Relaxed structures from a DFT study of these cases:
- butanethiol adsorbed on Si0.5Ge0.5(100)-(2×1), with one H on each dimer atom
- the reaction BuSH → SBu* + H* (by S-H scission, opening one of the surface's Si-Ge bonds; BuSH = butanethiol) on Si0.5Ge0.5(100)-(2×1), with one H on each dimer atom
- the reaction Si-H* + BuSH → Si-SBu* + H2 (BuSH = butanethiol) on Si0.5Ge0.5(100)-(2×1), with one H on each dimer atom
- the reaction Ge-H* + BuSH → Ge-SBu* + H2 (BuSH = butanethiol) on Si0.5Ge0.5(100)-(2×1), with one H on each dimer atom

They can include metastable forms and reference structures, such as a clean host or a free molecule. Learned potentials proposed many of the starting structures, and made any amorphous part.

A slab (C4Ge28H34SSi28), relaxed in r2SCAN+rVV10 with the first 32 atoms held:
95
Lattice="11.0667 0 0 0 11.0667 0 0 0 32.5" pbc="T T F"
H 3.598 0.842 6.015
H 9.121 0.841 6.006
H 4.704 1.916 6.021
H 10.257 1.954 6.036
H 0.807 3.582 6.037
H 6.372 3.599 6.017
H 1.93 4.685 6.029
H 7.483 4.721 6.046
H 9.133 6.326 6.044
H 3.584 6.371 6
H 4.724 7.488 6.036
H 10.237 7.505 6.044
H 0.831 9.102 6.049
H 6.342 9.119 6.042
H 1.928 10.234 6.017
H 7.467 10.225 6.018
Ge 2.767 0 6.959
Ge 8.3 0 6.959
Si 0 2.767 6.959
Ge 5.533 2.767 6.959
Ge 2.767 5.533 6.959
Si 8.3 5.533 6.959
Si 0 8.3 6.959
Si 5.533 8.3 6.959
Si 1.383 1.383 8.343
Ge 6.917 1.383 8.343
Si 4.15 4.15 8.343
Ge 9.683 4.15 8.343
Si 1.383 6.917 8.343
Si 6.917 6.917 8.343
Ge 4.15 9.683 8.343
Ge 9.683 9.683 8.343
Si 2.726 2.808 9.675
Si 0.053 5.513 9.702
Ge 5.532 5.532 9.721
Ge 2.754 8.275 9.741
Si 8.259 8.305 9.688
Si 5.55 11.05 9.715
Ge 11.062 0.044 9.76
Ge 8.329 2.74 9.787
Ge 4.122 1.389 10.988
Ge 9.669 6.901 10.983
Si 1.371 4.129 11.136
Si 6.929 4.16 11.063
Si 1.394 9.698 11.052
Si 9.711 1.398 11.229
Ge 4.162 6.917 11.222
Ge 6.907 9.67 11.169
Si 8.282 5.544 12.346
Si 2.767 11.055 12.343
Ge 5.535 2.777 12.383
Ge 11.055 8.322 12.366
Si 0.035 2.764 12.572
Ge 2.733 5.489 12.625
Si 5.538 8.306 12.634
Ge 8.337 11.062 12.643
Si 1.457 1.285 13.805
Ge 9.63 4.236 13.837
Si 6.991 6.837 13.829
Si 4.082 9.779 13.823
Ge 1.289 6.985 13.937
Si 9.781 9.607 13.913
Ge 6.826 1.437 13.956
Ge 4.227 4.079 13.974
Si 4.986 0.446 15.12
Ge 3.249 2.165 15.142
Si 6.078 5.089 15.121
Si 10.516 6.044 15.126
Ge 8.795 7.779 15.114
Ge 2.271 8.886 15.117
Si 0.511 10.595 15.064
Ge 7.784 3.332 15.166
H 5.765 5.56 16.499
H 10.832 5.627 16.524
H 8.366 8.143 16.545
H 0.173 11.013 16.457
H 5.316 11.061 16.502
H 2.757 2.479 16.563
H 8.238 3.003 16.599
H 2.685 8.57 16.563
H 3.539 4.628 17.462
H 1.787 6.497 17.679
S 5.621 2.692 18.178
H 6.368 3.771 18.465
C 3.617 4.62 18.555
H 3.368 2.485 18.786
H 1.516 4.272 18.842
H 4.365 5.379 18.814
C 1.842 6.403 18.766
C 4.105 3.259 19.016
H 2.559 7.147 19.123
C 2.271 4.998 19.165
H 0.862 6.658 19.171
H 4.269 3.242 20.095
H 2.326 4.919 20.256

A slab (C4Ge28H34SSi28), relaxed in r2SCAN+rVV10 with the first 32 atoms held:
95
Lattice="11.0667 0 0 0 11.0667 0 0 0 32.5" pbc="T T F"
H 3.598 0.842 6.015
H 9.121 0.841 6.006
H 4.704 1.916 6.021
H 10.257 1.954 6.036
H 0.807 3.582 6.037
H 6.372 3.599 6.017
H 1.93 4.685 6.029
H 7.483 4.721 6.046
H 9.133 6.326 6.044
H 3.584 6.371 6
H 4.724 7.488 6.036
H 10.237 7.505 6.044
H 0.831 9.102 6.049
H 6.342 9.119 6.042
H 1.928 10.234 6.017
H 7.467 10.225 6.018
Ge 2.767 0 6.959
Ge 8.3 0 6.959
Si 0 2.767 6.959
Ge 5.533 2.767 6.959
Ge 2.767 5.533 6.959
Si 8.3 5.533 6.959
Si 0 8.3 6.959
Si 5.533 8.3 6.959
Si 1.383 1.383 8.343
Ge 6.917 1.383 8.343
Si 4.15 4.15 8.343
Ge 9.683 4.15 8.343
Si 1.383 6.917 8.343
Si 6.917 6.917 8.343
Ge 4.15 9.683 8.343
Ge 9.683 9.683 8.343
Si 2.724 2.807 9.674
Si 0.049 5.513 9.702
Ge 5.534 5.533 9.721
Ge 2.753 8.278 9.742
Si 8.258 8.304 9.688
Si 5.551 11.047 9.713
Ge 11.063 0.046 9.761
Ge 8.332 2.74 9.788
Ge 4.12 1.385 10.983
Ge 9.664 6.9 10.985
Si 1.365 4.126 11.133
Si 6.934 4.162 11.061
Si 1.394 9.702 11.056
Si 9.715 1.398 11.231
Ge 4.163 6.919 11.221
Ge 6.908 9.669 11.169
Ge 5.537 2.772 12.367
Si 8.28 5.545 12.357
Ge 11.051 8.324 12.362
Si 2.77 11.057 12.351
Si 0.034 2.766 12.582
Ge 2.727 5.489 12.611
Si 5.54 8.307 12.636
Ge 8.341 11.062 12.641
Si 1.462 1.289 13.818
Si 6.99 6.843 13.84
Si 4.086 9.777 13.829
Ge 6.831 1.441 13.943
Ge 4.222 4.075 13.943
Ge 9.628 4.239 13.855
Ge 1.285 6.981 13.923
Si 9.778 9.604 13.916
Si 4.997 0.45 15.113
Ge 3.264 2.172 15.143
Si 6.055 5.086 15.104
Si 10.52 6.053 15.133
Ge 8.794 7.781 15.128
Ge 2.276 8.868 15.111
Si 0.525 10.58 15.054
Ge 7.765 3.34 15.162
H 5.336 0.028 16.503
H 5.71 5.497 16.497
H 10.859 5.659 16.532
H 0.211 10.984 16.455
H 2.841 2.503 16.583
H 8.153 3.015 16.608
H 8.373 8.151 16.557
H 2.671 8.545 16.561
H 8.705 0.131 16.664
H 10.426 2.019 17.298
H 1.15 3.83 17.687
S 8.219 0.116 17.919
C 10.295 1.956 18.385
H 9.545 2.71 18.646
H 10.52 10.874 18.557
H 1.307 1.544 18.747
C 9.771 0.578 18.752
C 1.034 3.683 18.764
C 0.553 2.272 19.069
H 0.317 4.426 19.12
H 1.997 3.891 19.233
H 9.53 0.53 19.816
H 0.445 2.143 20.151

A slab (C4Ge28H34SSi28), relaxed in r2SCAN+rVV10 with the first 32 atoms held:
95
Lattice="11.0667 0 0 0 11.0667 0 0 0 32.5" pbc="T T F"
H 3.598 0.842 6.015
H 9.121 0.841 6.006
H 4.704 1.916 6.021
H 10.257 1.954 6.036
H 0.807 3.582 6.037
H 6.372 3.599 6.017
H 1.93 4.685 6.029
H 7.483 4.721 6.046
H 9.133 6.326 6.044
H 3.584 6.371 6
H 4.724 7.488 6.036
H 10.237 7.505 6.044
H 0.831 9.102 6.049
H 6.342 9.119 6.042
H 1.928 10.234 6.017
H 7.467 10.225 6.018
Ge 2.767 0 6.959
Ge 8.3 0 6.959
Si 0 2.767 6.959
Ge 5.533 2.767 6.959
Ge 2.767 5.533 6.959
Si 8.3 5.533 6.959
Si 0 8.3 6.959
Si 5.533 8.3 6.959
Si 1.383 1.383 8.343
Ge 6.917 1.383 8.343
Si 4.15 4.15 8.343
Ge 9.683 4.15 8.343
Si 1.383 6.917 8.343
Si 6.917 6.917 8.343
Ge 4.15 9.683 8.343
Ge 9.683 9.683 8.343
Si 2.725 2.806 9.674
Si 0.05 5.513 9.702
Ge 5.533 5.535 9.721
Ge 2.755 8.278 9.743
Si 8.256 8.303 9.688
Si 5.549 11.046 9.714
Ge -0.001 0.044 9.76
Ge 8.332 2.741 9.787
Ge 4.117 1.381 10.984
Ge 9.664 6.899 10.985
Si 1.37 4.13 11.132
Si 6.934 4.166 11.06
Si 1.399 9.702 11.058
Si 9.716 1.397 11.227
Ge 4.166 6.922 11.224
Ge 6.9 9.662 11.17
Ge 5.534 2.775 12.359
Si 8.278 5.548 12.36
Ge 11.051 8.324 12.359
Si 2.774 11.053 12.362
Si 0.039 2.767 12.572
Ge 2.731 5.495 12.614
Ge 8.337 11.054 12.626
Si 5.536 8.305 12.654
Si 1.458 1.292 13.814
Ge 9.638 4.238 13.842
Ge 6.83 1.433 13.919
Ge 4.226 4.077 13.944
Si 6.992 6.841 13.857
Ge 1.286 6.988 13.925
Si 9.774 9.606 13.903
Si 4.082 9.772 13.857
Si 5 0.464 15.109
Ge 3.26 2.176 15.138
Ge 7.788 3.31 15.143
Si 6.08 5.058 15.099
Si 10.525 6.05 15.127
Ge 8.806 7.782 15.126
Ge 2.241 8.892 15.118
Si 0.493 10.604 15.056
H 5.363 0.095 16.508
H 5.753 5.428 16.504
H 10.858 5.652 16.526
H 0.151 11.013 16.451
H 2.842 2.504 16.58
H 8.19 2.971 16.589
H 8.41 8.149 16.561
H 2.589 8.572 16.576
H 3.681 6.315 17.211
H 1.886 4.52 17.6
S 5.579 8.472 17.681
H 4.512 9.235 17.969
C 3.724 6.458 18.297
H 5.871 6.299 18.507
H 2.942 7.187 18.538
H 4.166 4.392 18.684
C 2.022 4.635 18.678
C 5.078 7.031 18.677
C 3.424 5.136 18.995
H 1.265 5.34 19.029
H 1.822 3.668 19.143
H 5.11 7.3 19.735
H 3.541 5.255 20.077

A slab (C4Ge28H34SSi28), relaxed in r2SCAN+rVV10 with the first 32 atoms held:
95
Lattice="11.0667 0 0 0 11.0667 0 0 0 32.5" pbc="T T F"
H 3.598 0.842 6.015
H 9.121 0.841 6.006
H 4.704 1.916 6.021
H 10.257 1.954 6.036
H 0.807 3.582 6.037
H 6.372 3.599 6.017
H 1.93 4.685 6.029
H 7.483 4.721 6.046
H 9.133 6.326 6.044
H 3.584 6.371 6
H 4.724 7.488 6.036
H 10.237 7.505 6.044
H 0.831 9.102 6.049
H 6.342 9.119 6.042
H 1.928 10.234 6.017
H 7.467 10.225 6.018
Ge 2.767 0 6.959
Ge 8.3 0 6.959
Si 0 2.767 6.959
Ge 5.533 2.767 6.959
Ge 2.767 5.533 6.959
Si 8.3 5.533 6.959
Si 0 8.3 6.959
Si 5.533 8.3 6.959
Si 1.383 1.383 8.343
Ge 6.917 1.383 8.343
Si 4.15 4.15 8.343
Ge 9.683 4.15 8.343
Si 1.383 6.917 8.343
Si 6.917 6.917 8.343
Ge 4.15 9.683 8.343
Ge 9.683 9.683 8.343
Si 2.725 2.807 9.674
Si 0.051 5.513 9.702
Ge 5.534 5.534 9.722
Ge 2.754 8.278 9.742
Si 8.258 8.302 9.688
Si 5.55 11.046 9.714
Ge 11.064 0.045 9.76
Ge 8.332 2.741 9.787
Ge 4.119 1.385 10.983
Ge 9.666 6.9 10.985
Si 1.37 4.13 11.135
Si 6.933 4.163 11.061
Si 1.395 9.701 11.056
Si 9.714 1.398 11.229
Ge 4.163 6.92 11.223
Ge 6.905 9.664 11.169
Ge 5.534 2.775 12.365
Si 8.282 5.544 12.357
Ge 11.053 8.323 12.363
Si 2.769 11.058 12.353
Si 0.038 2.767 12.575
Ge 2.732 5.493 12.619
Si 5.538 8.304 12.644
Ge 8.338 11.055 12.633
Si 1.458 1.291 13.815
Ge 9.637 4.238 13.847
Si 6.993 6.837 13.847
Si 4.081 9.778 13.836
Ge 6.828 1.434 13.93
Ge 1.286 6.986 13.931
Si 9.777 9.606 13.91
Ge 4.228 4.077 13.952
Si 4.988 0.463 15.108
Ge 3.252 2.181 15.144
Si 6.082 5.063 15.108
Si 10.524 6.05 15.136
Ge 8.8 7.782 15.126
Ge 2.256 8.89 15.113
Si 0.501 10.601 15.063
Ge 7.788 3.313 15.151
H 5.327 0.057 16.504
H 5.764 5.456 16.508
H 10.858 5.652 16.534
H 0.164 11.009 16.459
H 2.82 2.51 16.581
H 8.195 2.973 16.594
H 8.379 8.144 16.558
H 2.645 8.579 16.566
H 2.918 5.747 16.772
H 4.65 7.523 17.337
H 6.406 9.445 17.631
C 2.916 5.483 17.835
H 3.682 4.719 17.983
H 1.947 5.036 18.065
C 4.556 7.324 18.412
H 2.407 7.457 18.533
H 5.347 6.61 18.66
C 3.19 6.708 18.698
H 4.055 9.376 18.891
S 6.465 9.3 18.965
C 4.789 8.617 19.172
H 3.133 6.437 19.758
H 4.694 8.457 20.248

A slab (C4Ge28H34SSi28), relaxed in r2SCAN+rVV10 with the first 32 atoms held:
95
Lattice="11.0667 0 0 0 11.0667 0 0 0 32.5" pbc="T T F"
H 3.598 0.842 6.015
H 9.121 0.841 6.006
H 4.704 1.916 6.021
H 10.257 1.954 6.036
H 0.807 3.582 6.037
H 6.372 3.599 6.017
H 1.93 4.685 6.029
H 7.483 4.721 6.046
H 9.133 6.326 6.044
H 3.584 6.371 6
H 4.724 7.488 6.036
H 10.237 7.505 6.044
H 0.831 9.102 6.049
H 6.342 9.119 6.042
H 1.928 10.234 6.017
H 7.467 10.225 6.018
Ge 2.767 0 6.959
Ge 8.3 0 6.959
Si 0 2.767 6.959
Ge 5.533 2.767 6.959
Ge 2.767 5.533 6.959
Si 8.3 5.533 6.959
Si 0 8.3 6.959
Si 5.533 8.3 6.959
Si 1.383 1.383 8.343
Ge 6.917 1.383 8.343
Si 4.15 4.15 8.343
Ge 9.683 4.15 8.343
Si 1.383 6.917 8.343
Si 6.917 6.917 8.343
Ge 4.15 9.683 8.343
Ge 9.683 9.683 8.343
Si 2.724 2.809 9.674
Si 0.051 5.514 9.703
Ge 5.53 5.534 9.72
Ge 2.752 8.277 9.742
Si 8.261 8.303 9.689
Si 5.552 11.047 9.714
Ge 11.064 0.042 9.761
Ge 8.332 2.738 9.787
Ge 4.12 1.388 10.981
Ge 9.67 6.904 10.989
Si 1.368 4.131 11.136
Si 6.93 4.162 11.055
Si 1.393 9.697 11.059
Si 9.714 1.394 11.229
Ge 4.159 6.919 11.222
Ge 6.91 9.667 11.169
Si 8.277 5.543 12.345
Si 2.77 11.059 12.343
Ge 5.534 2.777 12.368
Ge 11.055 8.322 12.381
Si 0.036 2.764 12.572
Ge 2.726 5.495 12.625
Si 5.539 8.306 12.633
Ge 8.345 11.055 12.643
Si 1.458 1.284 13.807
Ge 9.631 4.24 13.833
Si 6.992 6.84 13.832
Si 4.083 9.779 13.82
Ge 6.83 1.438 13.934
Si 9.784 9.607 13.933
Ge 4.224 4.078 13.956
Ge 1.287 6.984 13.956
Si 4.992 0.454 15.103
Ge 3.253 2.169 15.138
Si 6.074 5.082 15.106
Si 10.511 6.037 15.141
Ge 8.792 7.775 15.127
Ge 2.275 8.892 15.121
Si 0.517 10.603 15.079
Ge 7.783 3.328 15.151
H 5.336 0.033 16.494
H 5.751 5.512 16.499
H 10.814 5.571 16.522
H 8.33 8.134 16.549
H 0.192 11.054 16.463
H 2.81 2.488 16.574
H 8.196 2.993 16.595
H 2.74 8.582 16.552
H 1.971 6.459 17.465
H 3.735 4.611 17.657
S 10.962 8.401 18.19
H 10.21 7.33 18.494
C 1.898 6.469 18.558
C 3.679 4.69 18.745
H 1.149 5.713 18.821
H 3.997 6.821 18.848
H 2.152 8.604 18.78
C 1.416 7.833 19.019
H 2.965 3.939 19.092
H 4.66 4.433 19.148
C 3.245 6.088 19.162
H 1.261 7.854 20.099
H 3.19 6.152 20.255

A slab (C4Ge28H34SSi28), relaxed in r2SCAN+rVV10 with the first 32 atoms held:
95
Lattice="11.0667 0 0 0 11.0667 0 0 0 32.5" pbc="T T F"
H 3.598 0.842 6.015
H 9.121 0.841 6.006
H 4.704 1.916 6.021
H 10.257 1.954 6.036
H 0.807 3.582 6.037
H 6.372 3.599 6.017
H 1.93 4.685 6.029
H 7.483 4.721 6.046
H 9.133 6.326 6.044
H 3.584 6.371 6
H 4.724 7.488 6.036
H 10.237 7.505 6.044
H 0.831 9.102 6.049
H 6.342 9.119 6.042
H 1.928 10.234 6.017
H 7.467 10.225 6.018
Ge 2.767 0 6.959
Ge 8.3 0 6.959
Si 0 2.767 6.959
Ge 5.533 2.767 6.959
Ge 2.767 5.533 6.959
Si 8.3 5.533 6.959
Si 0 8.3 6.959
Si 5.533 8.3 6.959
Si 1.383 1.383 8.343
Ge 6.917 1.383 8.343
Si 4.15 4.15 8.343
Ge 9.683 4.15 8.343
Si 1.383 6.917 8.343
Si 6.917 6.917 8.343
Ge 4.15 9.683 8.343
Ge 9.683 9.683 8.343
Si 2.724 2.806 9.674
Si 0.049 5.513 9.702
Ge 5.534 5.533 9.721
Ge 2.752 8.279 9.742
Si 8.259 8.304 9.688
Si 5.551 11.047 9.714
Ge 11.065 0.045 9.761
Ge 8.333 2.739 9.787
Ge 4.118 1.383 10.983
Ge 9.666 6.902 10.986
Si 1.364 4.125 11.134
Si 6.935 4.162 11.059
Si 1.394 9.701 11.059
Si 9.716 1.397 11.232
Ge 4.162 6.92 11.22
Ge 6.909 9.67 11.169
Ge 5.535 2.774 12.361
Si 8.282 5.543 12.354
Ge 11.049 8.327 12.367
Si 2.771 11.056 12.355
Si 0.035 2.762 12.584
Ge 2.724 5.491 12.608
Si 5.54 8.309 12.635
Ge 8.344 11.058 12.643
Si 1.46 1.283 13.822
Si 6.992 6.843 13.834
Si 4.086 9.774 13.835
Ge 6.829 1.441 13.934
Ge 4.219 4.076 13.936
Ge 9.632 4.24 13.854
Ge 1.284 6.982 13.924
Si 9.78 9.606 13.928
Si 4.995 0.458 15.11
Ge 3.258 2.179 15.141
Ge 7.759 3.344 15.147
Si 6.05 5.09 15.096
Si 10.524 6.05 15.138
Ge 8.794 7.776 15.127
Ge 2.275 8.865 15.118
Si 0.525 10.58 15.071
H 5.347 0.046 16.503
H 5.707 5.5 16.49
H 10.867 5.651 16.534
H 0.217 10.98 16.472
H 2.835 2.523 16.576
H 8.141 3.036 16.6
H 8.364 8.135 16.555
H 2.672 8.527 16.564
H 9.231 0.781 17.077
H 11.003 2.598 17.057
C 10.808 2.758 18.126
C 9.145 0.847 18.165
H 9.967 3.457 18.179
H 1.27 4.296 18.293
H 7.687 10.017 18.265
H 8.284 1.474 18.405
H 0.17 0.716 18.649
C 10.414 1.43 18.766
H 1.811 2.686 18.77
C 0.963 3.375 18.792
S 8.876 10.243 18.845
H 10.273 1.565 19.843
H 0.758 3.613 19.838

A slab (C4Ge28H34SSi28), relaxed in r2SCAN+rVV10 with the first 32 atoms held:
95
Lattice="11.0667 0 0 0 11.0667 0 0 0 32.5" pbc="T T F"
H 3.598 0.842 6.015
H 9.121 0.841 6.006
H 4.704 1.916 6.021
H 10.257 1.954 6.036
H 0.807 3.582 6.037
H 6.372 3.599 6.017
H 1.93 4.685 6.029
H 7.483 4.721 6.046
H 9.133 6.326 6.044
H 3.584 6.371 6
H 4.724 7.488 6.036
H 10.237 7.505 6.044
H 0.831 9.102 6.049
H 6.342 9.119 6.042
H 1.928 10.234 6.017
H 7.467 10.225 6.018
Ge 2.767 0 6.959
Ge 8.3 0 6.959
Si 0 2.767 6.959
Ge 5.533 2.767 6.959
Ge 2.767 5.533 6.959
Si 8.3 5.533 6.959
Si 0 8.3 6.959
Si 5.533 8.3 6.959
Si 1.383 1.383 8.343
Ge 6.917 1.383 8.343
Si 4.15 4.15 8.343
Ge 9.683 4.15 8.343
Si 1.383 6.917 8.343
Si 6.917 6.917 8.343
Ge 4.15 9.683 8.343
Ge 9.683 9.683 8.343
Si 2.724 2.807 9.675
Si 0.054 5.51 9.704
Ge 5.553 5.525 9.721
Ge 2.736 8.284 9.74
Si 8.255 8.306 9.691
Si 5.548 11.048 9.713
Ge 0.005 0.024 9.76
Ge 8.326 2.759 9.786
Ge 4.117 1.384 10.986
Ge 9.665 6.898 10.982
Si 1.369 4.126 11.138
Si 6.959 4.187 11.103
Si 1.37 9.671 11.099
Si 9.717 1.4 11.182
Ge 4.163 6.919 11.175
Ge 6.902 9.672 11.171
Ge 5.536 2.782 12.366
Si 8.321 5.584 12.418
Ge 11.006 8.284 12.43
Si 2.762 11.049 12.355
Si 0.021 2.74 12.548
Ge 8.347 0.032 12.598
Ge 2.751 5.512 12.584
Si 5.503 8.299 12.606
Si 1.453 1.285 13.809
Si 6.949 6.874 13.839
Si 4.073 9.768 13.834
Ge 6.835 1.448 13.927
Ge 4.225 4.089 13.941
Ge 9.653 4.205 13.866
Ge 1.313 6.967 13.948
Si 9.749 9.664 13.908
Si 5.002 0.451 15.094
Ge 3.267 2.17 15.12
Si 6.064 5.09 15.113
Ge 2.261 8.879 15.14
Si 0.506 10.6 15.074
Ge 7.774 3.33 15.173
Ge 8.276 8.317 15.207
Si 0.189 5.317 15.253
H 1.229 4.26 15.441
H 7.32 9.241 15.978
H 9.044 7.507 16.254
H 5.341 0.05 16.492
H 5.719 5.511 16.503
H 0.167 11.021 16.467
H 2.841 2.486 16.563
H 8.165 2.981 16.619
H 2.666 8.552 16.586
H 2.528 4.899 17.299
S 10.677 5.801 17.259
H 0.451 3.58 17.737
H 4.728 3.968 18.176
C 0.602 4.563 18.19
C 2.078 4.897 18.299
H 2.198 5.911 18.694
H 2.592 2.88 18.847
C 2.815 3.897 19.187
C 4.321 4.115 19.18
H 0.134 4.544 19.177
H 4.573 5.132 19.49
H 4.83 3.422 19.851
H 2.428 3.97 20.209

A slab (C4Ge28H32SSi28), relaxed in r2SCAN+rVV10 with the first 32 atoms held:
93
Lattice="11.0667 0 0 0 11.0667 0 0 0 32.5" pbc="T T F"
H 3.598 0.842 6.015
H 9.121 0.841 6.006
H 4.704 1.916 6.021
H 10.257 1.954 6.036
H 0.807 3.582 6.037
H 6.372 3.599 6.017
H 1.93 4.685 6.029
H 7.483 4.721 6.046
H 9.133 6.326 6.044
H 3.584 6.371 6
H 4.724 7.488 6.036
H 10.237 7.505 6.044
H 0.831 9.102 6.049
H 6.342 9.119 6.042
H 1.928 10.234 6.017
H 7.467 10.225 6.018
Ge 2.767 0 6.959
Ge 8.3 0 6.959
Si 0 2.767 6.959
Ge 5.533 2.767 6.959
Ge 2.767 5.533 6.959
Si 8.3 5.533 6.959
Si 0 8.3 6.959
Si 5.533 8.3 6.959
Si 1.383 1.383 8.343
Ge 6.917 1.383 8.343
Si 4.15 4.15 8.343
Ge 9.683 4.15 8.343
Si 1.383 6.917 8.343
Si 6.917 6.917 8.343
Ge 4.15 9.683 8.343
Ge 9.683 9.683 8.343
Si 2.727 2.806 9.675
Si 0.051 5.513 9.703
Ge 5.532 5.533 9.72
Ge 2.753 8.277 9.742
Si 8.258 8.305 9.687
Si 5.55 11.047 9.716
Ge 11.062 0.045 9.76
Ge 8.332 2.739 9.787
Ge 4.121 1.385 10.989
Ge 9.666 6.904 10.982
Si 1.37 4.126 11.134
Si 6.933 4.162 11.058
Si 1.393 9.701 11.054
Si 9.713 1.396 11.231
Ge 4.162 6.918 11.221
Ge 6.907 9.668 11.171
Si 8.279 5.546 12.347
Ge 5.545 2.773 12.373
Ge 11.052 8.324 12.364
Si 2.765 11.056 12.352
Si 0.037 2.764 12.575
Ge 2.729 5.492 12.617
Si 5.536 8.306 12.64
Ge 8.339 11.058 12.644
Si 1.455 1.285 13.819
Ge 9.63 4.238 13.835
Si 6.994 6.841 13.838
Si 4.075 9.773 13.832
Ge 4.226 4.07 13.949
Ge 1.281 6.982 13.929
Si 9.782 9.606 13.917
Ge 6.828 1.432 13.953
Si 4.984 0.445 15.116
Ge 3.251 2.174 15.145
Si 6.051 5.097 15.116
Si 10.521 6.038 15.134
Ge 8.802 7.776 15.123
Ge 2.262 8.874 15.121
Si 0.509 10.592 15.076
Ge 7.783 3.335 15.179
H 5.323 0.004 16.501
H 5.687 5.548 16.492
H 10.86 5.639 16.531
H 0.169 11.005 16.47
H 2.801 2.532 16.568
H 8.369 8.143 16.551
H 2.668 8.536 16.566
S 8.612 2.782 17.186
H 5.799 2.193 17.467
H 7.338 4.705 17.928
H 4.94 3.602 18.07
C 5.465 2.692 18.384
C 7.753 3.828 18.427
H 3.639 1.522 18.55
C 4.518 1.775 19.144
H 8.547 4.174 19.092
C 6.689 3.07 19.206
H 5.018 0.843 19.415
H 7.138 2.166 19.629
H 4.171 2.246 20.068
H 6.38 3.692 20.056

A slab (C4Ge28H32SSi28), relaxed in r2SCAN+rVV10 with the first 32 atoms held:
93
Lattice="11.0667 0 0 0 11.0667 0 0 0 32.5" pbc="T T F"
H 3.598 0.842 6.015
H 9.121 0.841 6.006
H 4.704 1.916 6.021
H 10.257 1.954 6.036
H 0.807 3.582 6.037
H 6.372 3.599 6.017
H 1.93 4.685 6.029
H 7.483 4.721 6.046
H 9.133 6.326 6.044
H 3.584 6.371 6
H 4.724 7.488 6.036
H 10.237 7.505 6.044
H 0.831 9.102 6.049
H 6.342 9.119 6.042
H 1.928 10.234 6.017
H 7.467 10.225 6.018
Ge 2.767 0 6.959
Ge 8.3 0 6.959
Si 0 2.767 6.959
Ge 5.533 2.767 6.959
Ge 2.767 5.533 6.959
Si 8.3 5.533 6.959
Si 0 8.3 6.959
Si 5.533 8.3 6.959
Si 1.383 1.383 8.343
Ge 6.917 1.383 8.343
Si 4.15 4.15 8.343
Ge 9.683 4.15 8.343
Si 1.383 6.917 8.343
Si 6.917 6.917 8.343
Ge 4.15 9.683 8.343
Ge 9.683 9.683 8.343
Si 2.727 2.806 9.675
Si 0.051 5.513 9.703
Ge 5.532 5.533 9.72
Ge 2.753 8.278 9.742
Si 8.257 8.305 9.687
Si 5.55 11.047 9.715
Ge 11.063 0.045 9.76
Ge 8.332 2.739 9.787
Ge 4.12 1.385 10.989
Ge 9.666 6.904 10.982
Si 1.37 4.126 11.134
Si 6.933 4.163 11.057
Si 1.394 9.701 11.055
Si 9.713 1.397 11.231
Ge 4.162 6.919 11.222
Ge 6.907 9.668 11.171
Si 8.28 5.546 12.347
Ge 5.544 2.773 12.371
Ge 11.052 8.324 12.364
Si 2.766 11.057 12.354
Si 0.037 2.764 12.576
Ge 2.729 5.492 12.617
Si 5.536 8.307 12.64
Ge 8.339 11.058 12.643
Si 1.455 1.285 13.82
Ge 9.63 4.239 13.835
Si 6.995 6.841 13.837
Si 4.076 9.774 13.834
Ge 4.225 4.07 13.948
Ge 1.281 6.982 13.929
Si 9.781 9.606 13.917
Ge 6.828 1.432 13.951
Si 4.986 0.447 15.118
Ge 3.252 2.174 15.146
Si 6.051 5.098 15.114
Si 10.521 6.039 15.135
Ge 8.801 7.776 15.122
Ge 2.262 8.875 15.122
Si 0.509 10.593 15.076
Ge 7.781 3.334 15.177
H 5.325 0.01 16.503
H 5.686 5.552 16.488
H 10.859 5.639 16.531
H 0.168 11.005 16.469
H 2.803 2.532 16.57
H 8.368 8.143 16.551
H 2.667 8.536 16.566
S 8.587 2.767 17.19
H 5.792 2.198 17.524
H 7.366 4.739 17.888
H 4.956 3.655 18.038
C 5.462 2.755 18.407
C 7.765 3.867 18.409
H 3.616 1.625 18.625
H 8.569 4.213 19.06
C 4.492 1.903 19.213
C 6.687 3.156 19.215
H 4.974 0.983 19.55
H 7.124 2.266 19.681
H 6.384 3.819 20.035
H 4.142 2.437 20.1
